Relaxed point defects in CaSnO3 (R-3)

Each is one defect in a periodic cell, named by the atoms that it adds and removes. Nearby atoms may have rearranged, and its site needn't be the most stable one. Unless it was free, the lattice is the bulk crystal's, which may come from another functional.

One Ca vacancy (Ca11O36Sn12, charge -1, atomic moments summing to 0.9 μB), relaxed in r2SCAN:
59
Lattice="2.7512 7.942 -5.0997 8.2536 1.5884 5.0997 8.2536 -1.5884 -5.0997" pbc="T T T"
Ca 11.032 3.436 -7.282
O 9.923 1.501 -6.305
O 7.57 3.101 -6.258
O 7.139 6.201 -6.256
O 9.989 5.019 -6.152
O 12.659 6.133 -6.155
Sn 13.752 4.732 -5.24
Sn 8.218 4.777 -5.237
Sn 8.231 1.6 -4.94
Sn 16.494 6.332 -4.939
Sn 5.495 6.39 -4.935
Sn 11.006 6.355 -4.924
O 9.435 0.258 -4.018
O 6.442 1.334 -3.985
O 11.982 1.31 -3.965
O 3.745 6.04 -4.001
O 17.066 8.031 -3.999
O 6.168 8.058 -3.977
O 14.436 3.249 -3.919
O 8.864 3.264 -3.896
O 6.592 4.95 -3.925
O 12.102 4.903 -3.888
O 14.741 6.045 -3.896
O 9.204 6.108 -3.887
O 11.701 8.03 -3.88
Ca 10.98 3.124 -3.006
Ca 5.483 3.154 -2.976
Ca 8.223 7.978 -3.006
Ca 13.809 7.953 -3.01
Ca 5.716 -0.119 -2.175
Ca 10.788 -0.133 -2.175
Ca 8.25 4.778 -2.101
Ca 13.744 4.767 -2.106
O 2.108 -0.069 -1.214
O 13.008 -0.108 -1.198
O 4.623 1.791 -1.178
O 15.543 1.864 -1.203
O 12.624 3.01 -1.199
O 4.832 4.649 -1.152
O 10.339 4.666 -1.176
O 7.273 6.601 -1.162
O 12.8 6.639 -1.219
O 9.857 7.764 -1.198
O 10.056 1.839 -1.149
O 7.161 3.016 -1.132
O 7.61 -0.045 -1.049
Sn 2.792 1.616 -0.271
Sn 13.736 1.581 -0.246
Sn 11.013 6.362 -0.226
Sn 8.283 1.601 -0.124
Sn 5.524 3.157 0.186
Sn 11.017 3.181 0.174
O 11.691 4.866 1.129
O 9.381 6.511 1.12
O 6.651 1.79 1.22
O 12.145 1.784 1.15
O 9.244 2.933 1.187
Ca 8.29 4.79 2.116
Ca 8.266 1.573 3.03

One Sn vacancy (Ca12O36Sn11, charge -4), relaxed in r2SCAN:
59
Lattice="2.7512 7.942 -5.0997 8.2536 1.5884 5.0997 8.2536 -1.5884 -5.0997" pbc="T T T"
Ca 11.007 6.346 -7.702
Ca 11.035 3.179 -7.217
O 9.869 4.837 -6.477
O 12.89 6.14 -6.494
O 9.886 1.41 -6.257
O 7.088 6.159 -6.257
O 7.557 3.052 -6.199
Sn 8.32 4.788 -5.262
Sn 13.701 4.834 -5.268
Sn 8.236 1.565 -4.883
Sn 5.51 6.344 -4.892
Sn 16.535 6.361 -4.899
O 6.408 1.333 -3.963
O 11.952 1.37 -3.954
O 14.554 3.245 -3.97
O 6.495 4.828 -3.97
O 6.25 8.048 -3.981
O 9.371 0.125 -3.947
O 8.892 3.203 -3.889
O 3.696 6.112 -3.947
O 14.795 6.106 -3.883
O 17.199 8.055 -3.94
O 12.33 4.777 -3.831
O 8.944 5.991 -3.812
O 11.749 8.311 -3.842
Ca 5.491 3.136 -2.953
Ca 16.518 3.243 -2.953
Ca 10.994 3.299 -3.041
Ca 8.342 7.878 -3.003
Ca 13.677 7.884 -3.019
Ca 5.462 -0.043 -2.099
Ca 11.024 0.034 -2.13
Ca 8.206 4.753 -2.085
Ca 13.767 4.751 -2.11
O 7.498 0.112 -1.387
O 2.09 -0.089 -1.159
O 13.092 -0.086 -1.158
O 4.52 1.852 -1.17
O 10.041 1.883 -1.183
O 15.528 1.864 -1.167
O 7.113 2.991 -1.152
O 12.623 2.994 -1.164
O 4.856 4.661 -1.164
O 10.349 4.701 -1.183
O 12.788 6.621 -1.174
O 9.911 7.823 -1.152
O 7.345 6.607 -1.1
Sn 8.23 1.487 -0.191
Sn 2.754 1.584 -0.173
Sn 13.743 1.585 -0.176
Sn 11.018 6.372 -0.204
Sn 5.527 3.207 0.195
Sn 10.96 3.177 0.166
O 9.17 3.081 1.108
O 11.693 4.85 1.139
O 9.406 6.495 1.125
O 6.577 1.773 1.188
O 12.09 1.75 1.159
Ca 8.282 1.635 2.951

One Sn vacancy (Ca12O36Sn11, charge -3, atomic moments summing to 0.8 μB), loosely relaxed in r2SCAN:
59
Lattice="2.7512 7.942 -5.0997 8.2536 1.5884 5.0997 8.2536 -1.5884 -5.0997" pbc="T T T"
Ca 11.008 6.346 -7.732
Ca 11.03 3.171 -7.217
O 9.883 4.851 -6.462
O 12.872 6.144 -6.476
O 9.875 1.406 -6.263
O 7.091 6.158 -6.26
O 7.557 3.049 -6.208
Sn 8.31 4.774 -5.284
Sn 13.732 4.83 -5.3
Sn 8.236 1.562 -4.884
Sn 5.51 6.354 -4.895
Sn 16.541 6.361 -4.896
O 6.412 1.334 -3.958
O 11.943 1.369 -3.955
O 14.496 3.263 -3.956
O 6.54 4.864 -3.955
O 6.247 8.052 -3.979
O 9.369 0.125 -3.946
O 8.89 3.213 -3.899
O 12.326 4.781 -3.851
O 3.704 6.106 -3.944
O 14.785 6.093 -3.896
O 17.198 8.053 -3.936
O 8.966 5.996 -3.83
O 11.736 8.292 -3.845
Ca 5.497 3.148 -2.961
Ca 10.979 3.269 -3.031
Ca 8.331 7.903 -2.996
Ca 13.699 7.885 -3.014
Ca 5.459 -0.037 -2.1
Ca 11.021 0.037 -2.126
Ca 8.219 4.745 -2.078
Ca 13.773 4.755 -2.086
O 7.506 0.109 -1.362
O 2.092 -0.092 -1.164
O 13.094 -0.092 -1.158
O 4.519 1.861 -1.173
O 10.036 1.886 -1.18
O 15.522 1.866 -1.168
O 12.623 2.992 -1.169
O 4.855 4.667 -1.166
O 10.352 4.697 -1.184
O 12.793 6.616 -1.169
O 9.912 7.812 -1.155
O 7.113 3.006 -1.144
O 7.356 6.605 -1.115
Sn 8.23 1.515 -0.19
Sn 2.747 1.585 -0.178
Sn 13.743 1.581 -0.175
Sn 11.018 6.369 -0.198
Sn 5.506 3.202 0.191
Sn 10.971 3.175 0.167
O 9.179 3.041 1.123
O 11.696 4.848 1.138
O 9.4 6.488 1.129
O 12.091 1.747 1.158
O 6.584 1.786 1.186
Ca 8.253 4.818 2.138
Ca 8.274 1.635 2.981

One interstitial Ca atom (Ca13O36Sn12, charge +2), loosely relaxed in r2SCAN:
61
Lattice="2.7512 7.942 -5.0997 8.2536 1.5884 5.0997 8.2536 -1.5884 -5.0997" pbc="T T T"
Ca 10.887 6.365 -8.132
Ca 10.92 3.084 -7.206
O 7.162 6.052 -6.414
O 9.86 1.367 -6.267
O 10.076 4.997 -6.261
O 7.609 3.026 -6.238
O 12.703 6.127 -6.2
Sn 8.273 4.712 -5.298
Sn 5.509 6.335 -5.276
Sn 8.262 1.528 -4.9
Sn 13.719 4.731 -4.945
Sn 16.497 6.307 -4.915
Sn 10.954 6.358 -4.924
O 9.399 0.089 -3.951
O 6.523 4.926 -4.03
O 3.773 6.143 -4.026
O 9.145 6.082 -3.966
O 6.184 7.913 -4.026
O 11.633 8.037 -3.984
O 17.116 7.994 -3.953
O 6.487 1.238 -3.931
O 11.956 1.257 -3.934
O 8.906 3.24 -3.917
O 14.313 3.179 -3.781
O 12.059 5.007 -3.815
O 14.789 6.007 -3.799
Ca 13.747 7.923 -3.209
Ca 5.531 3.038 -3.015
Ca 11.032 3.149 -2.992
Ca 8.311 7.996 -3.018
Ca 5.495 6.319 -2.561
Ca 5.465 -0.039 -2.122
Ca 10.95 0.073 -2.1
Ca 8.356 4.706 -2.091
Ca 13.75 4.75 -1.913
O 2.169 -0.051 -1.339
O 12.686 6.655 -1.326
O 13.015 -0.167 -1.15
O 7.589 -0.108 -1.205
O 15.545 1.793 -1.16
O 4.543 1.853 -1.179
O 10.016 1.88 -1.182
O 7.098 3.04 -1.165
O 12.615 2.956 -1.167
O 10.377 4.655 -1.167
O 9.836 7.741 -1.184
O 4.799 4.731 -1.098
O 7.202 6.513 -1.094
Sn 13.745 1.539 -0.215
Sn 2.754 1.57 -0.211
Sn 8.234 1.599 -0.22
Sn 10.985 6.345 -0.205
Sn 5.485 3.141 0.19
Sn 11.004 3.178 0.199
O 9.206 2.913 1.144
O 11.723 4.886 1.134
O 6.638 1.763 1.151
O 12.141 1.77 1.156
O 9.391 6.496 1.161
Ca 8.209 4.725 2.116
Ca 8.277 1.565 2.964

One interstitial Sn atom (Ca12O36Sn13, charge +4), loosely relaxed in r2SCAN:
61
Lattice="2.7512 7.942 -5.0997 8.2536 1.5884 5.0997 8.2536 -1.5884 -5.0997" pbc="T T T"
Ca 10.898 6.426 -8.128
Ca 10.896 3.099 -7.236
O 7.174 6.037 -6.375
O 12.8 6.04 -6.355
O 9.828 1.415 -6.274
O 10.106 5.001 -6.253
O 7.553 3.053 -6.208
Sn 8.31 4.704 -5.308
Sn 5.511 6.352 -5.309
Sn 8.233 1.54 -4.894
Sn 13.733 4.715 -4.928
Sn 10.925 6.361 -4.904
Sn 16.541 6.354 -4.886
O 9.422 0.121 -3.957
O 11.97 1.26 -3.951
O 9.132 6.063 -3.957
O 11.693 8.008 -4.013
O 6.483 1.229 -3.915
O 8.871 3.253 -3.914
O 6.437 5.023 -3.884
O 12.072 5.024 -3.855
O 3.881 6.168 -3.888
O 6.145 7.813 -3.876
O 17.115 8.016 -3.914
O 14.3 3.141 -3.828
O 14.83 5.973 -3.829
Ca 13.789 7.913 -3.234
Ca 5.501 3.011 -3.014
Ca 11.017 3.155 -3.011
Ca 8.337 7.965 -2.976
Sn 5.491 6.327 -2.568
Ca 5.471 -0.033 -2.109
Ca 10.991 0.114 -2.101
Ca 8.35 4.639 -2.08
Ca 13.71 4.737 -1.896
O 2.192 -0.016 -1.305
O 4.841 4.839 -1.261
O 7.1 6.482 -1.251
O 12.668 6.675 -1.301
O 7.615 -0.132 -1.201
O 15.543 1.797 -1.156
O 4.523 1.859 -1.164
O 10.007 1.894 -1.205
O 12.602 2.928 -1.186
O 7.069 2.998 -1.16
O 10.387 4.64 -1.202
O 9.857 7.75 -1.155
O 13.03 -0.188 -1.123
Sn 13.746 1.548 -0.206
Sn 2.72 1.637 -0.23
Sn 8.259 1.579 -0.225
Sn 10.965 6.303 -0.226
Sn 5.518 3.067 0.213
Sn 10.999 3.164 0.188
O 9.2 2.912 1.135
O 11.715 4.895 1.109
O 9.385 6.488 1.138
O 6.665 1.702 1.159
O 12.142 1.781 1.163
Ca 8.197 4.72 2.125
Ca 8.294 1.574 2.956

One interstitial Sn atom (Ca12O36Sn13, charge +2), loosely relaxed in r2SCAN:
61
Lattice="2.7512 7.942 -5.0997 8.2536 1.5884 5.0997 8.2536 -1.5884 -5.0997" pbc="T T T"
Ca 10.891 6.389 -8.119
Ca 10.905 3.083 -7.22
O 7.185 6.052 -6.445
O 9.868 1.356 -6.28
O 7.657 3.01 -6.277
O 10.112 5.004 -6.258
O 12.734 6.191 -6.115
Sn 8.295 4.702 -5.337
Sn 5.517 6.326 -5.328
Sn 8.272 1.525 -4.909
Sn 13.716 4.733 -4.89
Sn 16.511 6.308 -4.887
Sn 10.947 6.37 -4.894
O 6.506 4.84 -4.147
O 3.736 6.199 -4.127
O 6.226 7.904 -4.079
O 9.406 0.081 -3.96
O 9.127 6.07 -3.969
O 11.607 8.056 -3.964
O 6.49 1.25 -3.943
O 11.952 1.225 -3.911
O 8.928 3.234 -3.938
O 17.13 8.004 -3.949
O 12.056 5.033 -3.771
O 14.809 6.001 -3.762
O 14.305 3.175 -3.731
Ca 13.736 7.915 -3.248
Ca 5.52 3.025 -3.007
Ca 11.05 3.148 -3.008
Ca 8.32 7.991 -3.005
Sn 5.488 6.299 -2.556
Ca 5.455 -0.03 -2.125
Ca 10.962 0.091 -2.098
Ca 8.361 4.675 -2.109
Ca 13.769 4.742 -1.862
O 2.192 -0.047 -1.374
O 12.681 6.659 -1.373
O 7.573 -0.103 -1.191
O 15.547 1.79 -1.158
O 4.553 1.864 -1.177
O 10.002 1.886 -1.188
O 12.608 2.941 -1.175
O 7.082 3.054 -1.15
O 10.374 4.648 -1.183
O 9.819 7.739 -1.198
O 13.012 -0.18 -1.133
O 4.708 4.721 -0.968
O 7.227 6.468 -1.026
Sn 13.747 1.537 -0.218
Sn 2.761 1.571 -0.228
Sn 8.226 1.606 -0.215
Sn 10.979 6.343 -0.24
Sn 5.478 3.136 0.227
Sn 11.004 3.178 0.191
O 12.142 1.771 1.148
O 9.209 2.917 1.139
O 11.735 4.894 1.11
O 6.64 1.765 1.168
O 9.411 6.493 1.161
Ca 8.211 4.721 2.102
Ca 8.284 1.563 2.978

O in place of one Ca atom (Ca11O37Sn12, charge +2, atomic moments summing to 1.7 μB), loosely relaxed in r2SCAN:
60
Lattice="2.7512 7.942 -5.0997 8.2536 1.5884 5.0997 8.2536 -1.5884 -5.0997" pbc="T T T"
O 11.414 6.393 -8.53
Ca 10.926 3.258 -7.172
O 7.611 3.091 -6.316
O 7.158 6.117 -6.334
O 9.86 1.335 -6.101
O 10.059 4.994 -6.142
O 12.683 6.218 -6.112
Sn 8.27 4.746 -5.269
Sn 13.738 4.712 -5.231
Sn 8.151 1.615 -4.98
Sn 5.632 6.403 -4.991
Sn 16.464 6.328 -4.926
Sn 10.979 6.369 -4.898
O 9.22 -0.399 -4.007
O 6.457 1.301 -3.963
O 11.89 1.258 -3.984
O 6.572 4.928 -3.959
O 6.234 8.046 -3.983
O 17.08 8.036 -4
O 8.861 3.184 -3.907
O 14.348 3.25 -3.884
O 12.127 4.985 -3.866
O 9.18 6.07 -3.894
O 14.722 6.056 -3.902
O 3.642 6.767 -3.912
O 11.657 8.036 -3.852
Ca 13.795 7.984 -3.089
Ca 5.485 3.132 -2.975
Ca 11.002 3.17 -3.018
Ca 8.294 7.965 -2.987
Ca 5.708 -0.126 -2.163
Ca 10.931 -0.06 -2.132
Ca 8.19 4.746 -2.134
Ca 13.727 4.859 -2.063
O 2.195 -0.105 -1.254
O 13.025 -0.094 -1.17
O 4.679 1.793 -1.203
O 15.523 1.86 -1.198
O 12.623 3.065 -1.179
O 10.28 4.611 -1.198
O 9.844 7.779 -1.159
O 7.616 -0.047 -1.059
O 10.065 1.821 -1.139
O 7.15 3.031 -1.106
O 4.787 4.654 -1.15
O 7.267 6.589 -1.136
O 12.704 6.711 -0.967
Sn 2.912 1.529 -0.316
Sn 13.72 1.612 -0.262
Sn 10.866 6.279 -0.273
Sn 8.28 1.615 -0.12
Sn 5.513 3.156 0.202
Sn 11.017 3.184 0.183
O 6.65 1.812 1.238
O 12.177 1.811 1.16
O 9.27 2.927 1.21
O 11.643 4.963 1.153
O 9.394 6.541 1.16
Ca 8.201 4.755 2.057
Ca 8.299 1.578 3.048

O in place of one Ca atom (Ca11O37Sn12, charge -2), loosely relaxed in r2SCAN:
60
Lattice="2.7512 7.942 -5.0997 8.2536 1.5884 5.0997 8.2536 -1.5884 -5.0997" pbc="T T T"
Ca 11.07 3.409 -7.344
O 9.947 1.484 -6.361
O 7.6 3.052 -6.277
O 7.148 6.119 -6.299
O 12.601 6.085 -6.127
O 10.059 4.815 -6.022
O 9.712 7.537 -5.684
Sn 13.78 4.707 -5.255
Sn 8.227 4.717 -5.23
Sn 8.255 1.535 -4.957
Sn 16.51 6.336 -5.005
Sn 5.501 6.366 -4.985
Sn 11.013 6.191 -4.811
O 9.463 0.22 -4.063
O 6.409 1.328 -4.087
O 3.74 6.06 -4.066
O 17.099 8.006 -4.075
O 12.022 1.291 -3.986
O 6.582 4.927 -3.952
O 6.188 8.028 -4.019
O 11.716 8.002 -4.008
O 8.806 3.191 -3.86
O 14.481 3.238 -3.942
O 14.755 6.031 -3.941
O 12.166 4.825 -3.829
O 9.211 5.977 -3.789
Ca 13.819 7.924 -3.063
Ca 8.265 7.963 -3.113
Ca 5.533 3.132 -2.992
Ca 10.96 3.055 -3.028
Ca 5.639 -0.126 -2.316
Ca 10.719 -0.199 -2.214
Ca 13.782 4.742 -2.108
Ca 8.265 4.773 -2.088
O 7.833 0.296 -1.617
O 2.161 -0.083 -1.276
O 12.994 -0.141 -1.292
O 15.566 1.821 -1.255
O 12.796 6.632 -1.298
O 9.865 7.732 -1.276
O 4.64 1.79 -1.205
O 10.111 1.839 -1.162
O 12.651 2.98 -1.25
O 4.848 4.64 -1.17
O 10.361 4.648 -1.192
O 7.263 6.603 -1.21
O 7.18 3.059 -1.113
Sn 13.745 1.522 -0.317
Sn 2.797 1.615 -0.29
Sn 11.033 6.36 -0.262
Sn 8.331 1.65 -0.147
Sn 11.074 3.182 0.147
Sn 5.541 3.151 0.173
O 12.146 1.746 1.096
O 11.751 4.861 1.089
O 9.384 6.491 1.06
O 6.72 1.814 1.206
O 9.303 2.92 1.181
Ca 8.324 4.776 2.104
Ca 8.302 1.55 3.019

O in place of one Ca atom (Ca11O37Sn12, charge -4), loosely relaxed in r2SCAN:
60
Lattice="2.7512 7.942 -5.0997 8.2536 1.5884 5.0997 8.2536 -1.5884 -5.0997" pbc="T T T"
Ca 10.975 3.798 -7.201
O 9.6 5.669 -6.708
O 9.925 1.491 -6.377
O 7.68 3.112 -6.304
O 12.614 6.001 -6.285
O 7.052 6.183 -6.296
Sn 8.374 4.779 -5.305
Sn 13.787 4.767 -5.207
O 10.466 4.163 -5.08
Sn 10.966 6.27 -5.047
Sn 5.507 6.395 -4.961
Sn 16.549 6.382 -5.004
Sn 8.241 1.592 -4.948
O 17.208 8.08 -4.21
O 9.425 0.235 -4.084
O 6.391 1.325 -4.072
O 11.993 1.347 -3.987
O 6.617 4.973 -3.972
O 3.747 6.089 -4.035
O 9.17 6.21 -3.953
O 6.152 8.088 -4.001
O 14.489 3.269 -3.916
O 14.85 6.109 -3.929
O 11.683 8.031 -3.947
O 8.576 3.176 -3.723
O 12.354 5.174 -3.747
Ca 10.965 3.262 -3.154
Ca 5.533 3.153 -2.986
Ca 13.765 7.929 -3.034
Ca 8.184 8.028 -3.046
Ca 5.871 -0.336 -2.252
Ca 10.648 -0.113 -2.228
Ca 8.225 4.808 -2.159
Ca 13.831 4.814 -2.069
O 12.955 -0.098 -1.297
O 2.096 -0.042 -1.251
O 15.537 1.906 -1.292
O 12.647 3.052 -1.273
O 9.878 7.754 -1.266
O 7.8 0.049 -1.192
O 4.651 1.786 -1.182
O 10.076 1.894 -1.204
O 4.883 4.687 -1.163
O 10.309 4.707 -1.2
O 7.285 6.625 -1.18
O 12.791 6.647 -1.236
O 7.177 3.081 -1.096
Sn 13.718 1.584 -0.334
Sn 2.784 1.654 -0.302
Sn 11.041 6.374 -0.217
Sn 8.31 1.634 -0.149
Sn 11.043 3.192 0.097
Sn 5.525 3.19 0.17
O 12.102 1.722 1.037
O 11.761 4.839 1.052
O 9.412 6.548 1.092
O 6.657 1.803 1.199
O 9.277 2.947 1.162
Ca 8.369 4.818 2.097
Ca 8.267 1.59 3.002

O in place of one Ca atom (Ca11O37Sn12, charge +1, atomic moments summing to 0.9 μB), loosely relaxed in r2SCAN:
60
Lattice="2.7512 7.942 -5.0997 8.2536 1.5884 5.0997 8.2536 -1.5884 -5.0997" pbc="T T T"
O 11.389 6.405 -8.549
Ca 10.944 3.279 -7.186
O 7.599 3.101 -6.304
O 7.154 6.121 -6.321
O 10.046 4.994 -6.168
O 12.695 6.175 -6.154
O 9.858 1.345 -6.105
Sn 8.276 4.754 -5.261
Sn 13.739 4.737 -5.227
Sn 8.141 1.614 -4.983
Sn 5.623 6.409 -4.989
Sn 11.015 6.369 -4.945
Sn 16.467 6.362 -4.907
O 9.208 -0.389 -4.024
O 6.45 1.315 -3.962
O 11.883 1.258 -3.99
O 6.235 8.05 -3.992
O 17.121 8.04 -4.013
O 8.865 3.179 -3.905
O 14.342 3.253 -3.877
O 6.566 4.937 -3.949
O 12.112 4.972 -3.854
O 14.738 6.035 -3.866
O 9.193 6.07 -3.904
O 3.622 6.786 -3.93
O 11.664 8.037 -3.847
Ca 13.807 7.972 -3.093
Ca 5.49 3.129 -2.963
Ca 11.009 3.164 -3.008
Ca 8.291 7.962 -2.98
Ca 5.74 -0.157 -2.181
Ca 10.891 -0.091 -2.126
Ca 8.198 4.756 -2.133
Ca 13.715 4.845 -2.063
O 2.189 -0.102 -1.257
O 12.995 -0.109 -1.193
O 4.691 1.782 -1.199
O 15.513 1.866 -1.2
O 12.63 3.047 -1.165
O 10.282 4.604 -1.194
O 9.847 7.776 -1.169
O 7.631 -0.039 -1.068
O 10.066 1.826 -1.135
O 7.155 3.04 -1.099
O 4.793 4.647 -1.147
O 7.294 6.58 -1.111
O 12.704 6.71 -0.959
Sn 2.913 1.534 -0.323
Sn 10.858 6.281 -0.277
Sn 13.707 1.565 -0.234
Sn 8.278 1.608 -0.118
Sn 5.513 3.163 0.208
Sn 11.017 3.179 0.189
O 11.654 4.971 1.148
O 6.647 1.819 1.247
O 12.159 1.823 1.182
O 9.26 2.942 1.211
O 9.403 6.539 1.161
Ca 8.194 4.772 2.06
Ca 8.288 1.583 3.043

O in place of one Ca atom (Ca11O37Sn12, charge -1, atomic moments summing to 0.9 μB), loosely relaxed in r2SCAN:
60
Lattice="2.7512 7.942 -5.0997 8.2536 1.5884 5.0997 8.2536 -1.5884 -5.0997" pbc="T T T"
Ca 11.084 3.401 -7.339
O 9.95 1.506 -6.325
O 7.607 3.066 -6.267
O 7.148 6.141 -6.303
O 12.634 6.105 -6.069
O 9.889 7.285 -6.12
O 10.083 4.83 -6
Sn 8.22 4.734 -5.242
Sn 13.818 4.687 -5.239
Sn 5.496 6.38 -4.988
Sn 16.526 6.352 -4.954
Sn 8.243 1.551 -4.94
Sn 11.07 6.136 -4.737
O 6.374 1.357 -4.098
O 3.739 6.081 -4.058
O 11.65 7.996 -4.057
O 9.444 0.232 -4.026
O 12.033 1.265 -3.964
O 6.188 8.036 -4.024
O 17.112 8.04 -4.044
O 8.805 3.226 -3.858
O 14.513 3.196 -3.947
O 6.603 4.97 -3.948
O 14.773 6.004 -3.907
O 12.198 4.767 -3.795
O 9.225 6.061 -3.844
Ca 13.777 7.886 -3.078
Ca 10.953 3.015 -3.017
Ca 5.543 3.178 -3
Ca 8.219 7.96 -3.028
Ca 5.442 -0.053 -2.352
Ca 10.774 -0.205 -2.205
Ca 13.785 4.716 -2.076
Ca 8.276 4.788 -2.102
O 7.746 0.361 -1.709
O 2.163 -0.073 -1.285
O 12.993 -0.143 -1.26
O 15.558 1.837 -1.252
O 12.789 6.635 -1.3
O 9.864 7.74 -1.25
O 4.62 1.808 -1.21
O 12.63 2.961 -1.245
O 4.87 4.638 -1.164
O 10.356 4.652 -1.184
O 7.291 6.608 -1.183
O 10.094 1.82 -1.148
O 7.194 3.025 -1.141
Sn 13.743 1.521 -0.313
Sn 2.779 1.621 -0.272
Sn 11.034 6.371 -0.248
Sn 8.359 1.694 -0.119
Sn 5.536 3.132 0.168
Sn 11.074 3.195 0.152
O 6.698 1.711 1.125
O 12.097 1.718 1.079
O 11.75 4.87 1.099
O 9.401 6.508 1.087
O 9.301 2.934 1.206
Ca 8.338 4.803 2.126
Ca 8.287 1.557 3.042

O in place of one Ca atom (Ca11O37Sn12, charge -3, atomic moments summing to 0.9 μB), loosely relaxed in r2SCAN:
60
Lattice="2.7512 7.942 -5.0997 8.2536 1.5884 5.0997 8.2536 -1.5884 -5.0997" pbc="T T T"
Ca 10.986 3.59 -7.299
O 9.508 5.375 -6.844
O 9.929 1.517 -6.368
O 7.634 3.096 -6.272
O 7.073 6.227 -6.265
O 12.682 6.158 -6.17
O 10.542 4.375 -5.277
Sn 8.287 4.786 -5.291
Sn 13.792 4.776 -5.217
Sn 16.552 6.372 -4.992
Sn 8.244 1.59 -4.941
Sn 5.488 6.411 -4.945
Sn 11.06 6.355 -4.906
O 9.439 0.261 -4.058
O 17.17 8.067 -4.139
O 6.414 1.33 -4.032
O 11.989 1.374 -4.004
O 6.604 4.972 -3.96
O 3.732 6.075 -4.04
O 9.185 6.184 -3.977
O 6.168 8.094 -3.999
O 14.482 3.264 -3.938
O 14.851 6.081 -3.908
O 11.708 8.077 -3.885
O 8.693 3.241 -3.808
O 12.332 5.121 -3.723
Ca 10.964 3.284 -3.201
Ca 5.495 3.156 -2.996
Ca 13.808 7.937 -3.019
Ca 8.212 8.015 -3.046
Ca 5.817 -0.273 -2.23
Ca 10.771 -0.073 -2.236
Ca 8.219 4.803 -2.14
Ca 13.816 4.783 -2.063
O 12.999 -0.094 -1.284
O 15.537 1.902 -1.259
O 12.629 3.017 -1.275
O 9.881 7.759 -1.273
O 2.095 -0.036 -1.237
O 4.636 1.794 -1.193
O 10.04 1.875 -1.212
O 4.88 4.7 -1.179
O 10.334 4.692 -1.249
O 7.283 6.636 -1.193
O 12.817 6.649 -1.24
O 7.668 -0.039 -1.055
O 7.166 3.04 -1.142
Sn 13.725 1.581 -0.303
Sn 2.778 1.659 -0.297
Sn 11.045 6.368 -0.261
Sn 8.291 1.626 -0.149
Sn 11.028 3.186 0.087
Sn 5.525 3.191 0.155
O 11.734 4.846 1.045
O 9.401 6.492 1.038
O 12.11 1.75 1.061
O 9.259 2.962 1.14
O 6.656 1.819 1.196
Ca 8.333 4.813 2.098
Ca 8.269 1.605 3.015

O in place of one Sn atom (Ca12O37Sn11, charge +2, atomic moments summing to 3.3 μB), loosely relaxed in r2SCAN:
60
Lattice="2.7512 7.942 -5.0997 8.2536 1.5884 5.0997 8.2536 -1.5884 -5.0997" pbc="T T T"
Ca 11.019 6.296 -8.057
O 9.884 4.983 -6.474
O 12.675 6.027 -6.431
O 9.829 1.375 -6.29
O 7.513 3.037 -6.284
O 7.19 6.204 -6.227
Sn 8.212 4.685 -5.363
Sn 13.831 4.757 -5.441
Sn 8.235 1.539 -4.922
Sn 16.528 6.337 -4.918
Sn 5.533 6.373 -4.884
O 10.874 6.196 -4.156
O 8.929 3.276 -4.006
O 14.657 6.024 -4.001
O 9.358 0.144 -3.938
O 6.463 1.316 -3.92
O 11.932 1.294 -3.925
O 14.219 3.339 -3.929
O 6.782 5.031 -3.888
O 11.665 5.138 -3.902
O 9.547 6.009 -3.854
O 3.749 6.054 -3.94
O 17.145 8.018 -3.929
O 6.185 8.05 -3.917
Ca 10.965 3.076 -2.974
Ca 5.538 3.22 -3.012
Ca 13.867 7.898 -2.954
Ca 8.257 7.979 -2.975
Ca 5.451 0.031 -2.145
Ca 10.939 -0.007 -2.066
Ca 2.757 4.686 -2.147
Ca 8.331 4.704 -2.083
Ca 13.713 4.731 -2.079
O 7.669 0.091 -1.386
O 2.137 -0.115 -1.163
O 13.068 -0.139 -1.169
O 4.521 1.882 -1.18
O 9.993 1.941 -1.205
O 15.495 1.863 -1.187
O 12.613 2.955 -1.194
O 7.094 3.09 -1.153
O 4.796 4.663 -1.169
O 10.409 4.685 -1.191
O 7.395 6.563 -1.195
O 12.859 6.614 -1.161
O 9.915 7.775 -1.18
Sn 2.736 1.578 -0.189
Sn 13.736 1.556 -0.198
Sn 8.235 1.709 -0.207
Sn 11.043 6.363 -0.201
Sn 5.439 3.178 0.189
Sn 11.035 3.188 0.187
O 6.623 1.769 1.128
O 11.712 4.858 1.143
O 9.133 0.474 1.178
O 12.124 1.749 1.15
O 9.23 2.941 1.177
O 9.384 6.507 1.155
Ca 8.169 4.785 2.082
Ca 8.288 1.639 3.073

O in place of one Sn atom (Ca12O37Sn11, charge -2), loosely relaxed in r2SCAN:
60
Lattice="2.7512 7.942 -5.0997 8.2536 1.5884 5.0997 8.2536 -1.5884 -5.0997" pbc="T T T"
Ca 10.962 6.344 -7.698
O 9.89 4.769 -6.494
O 12.851 6.161 -6.475
O 9.791 1.378 -6.298
O 7.444 3.043 -6.209
O 7.183 6.191 -6.211
Sn 13.718 4.83 -5.368
Sn 8.328 4.701 -5.341
Sn 8.179 1.519 -4.908
Sn 16.53 6.337 -4.91
Sn 5.567 6.385 -4.879
O 9.343 0.106 -3.962
O 6.359 1.334 -3.983
O 11.896 1.368 -3.989
O 6.298 8.088 -3.988
O 8.837 3.178 -3.922
O 14.244 3.336 -3.924
O 11.945 4.914 -3.906
O 6.801 5.055 -3.856
O 14.71 6.043 -3.932
O 3.763 6.089 -3.929
O 10.971 6.108 -3.926
O 17.147 8.032 -3.941
O 9.528 5.779 -3.79
Ca 10.904 3.128 -2.994
Ca 5.573 3.236 -3.012
Ca 16.386 3.264 -3
Ca 8.379 7.846 -3.021
Ca 13.713 7.903 -3.014
Ca 2.764 4.673 -2.157
Ca 5.43 0.038 -2.133
Ca 11.014 0.024 -2.136
Ca 13.66 4.732 -2.086
Ca 8.302 4.68 -1.987
O 7.442 0.106 -1.331
O 13.091 -0.15 -1.191
O 2.128 -0.104 -1.166
O 4.471 1.932 -1.228
O 9.989 1.907 -1.204
O 15.463 1.861 -1.198
O 12.575 2.934 -1.211
O 4.832 4.692 -1.194
O 10.435 4.711 -1.209
O 9.927 7.805 -1.172
O 7.08 3.038 -1.125
O 7.376 6.556 -1.129
O 12.874 6.622 -1.136
Sn 8.207 1.511 -0.185
Sn 2.719 1.595 -0.203
Sn 13.698 1.551 -0.2
Sn 11.06 6.389 -0.204
Sn 5.457 3.197 0.171
Sn 10.95 3.187 0.174
O 12.058 1.738 1.129
O 9.124 3.15 1.06
O 11.755 4.851 1.107
O 9.399 6.465 1.099
O 6.535 1.791 1.19
O 9.033 0.449 1.273
Ca 8.299 1.671 2.975
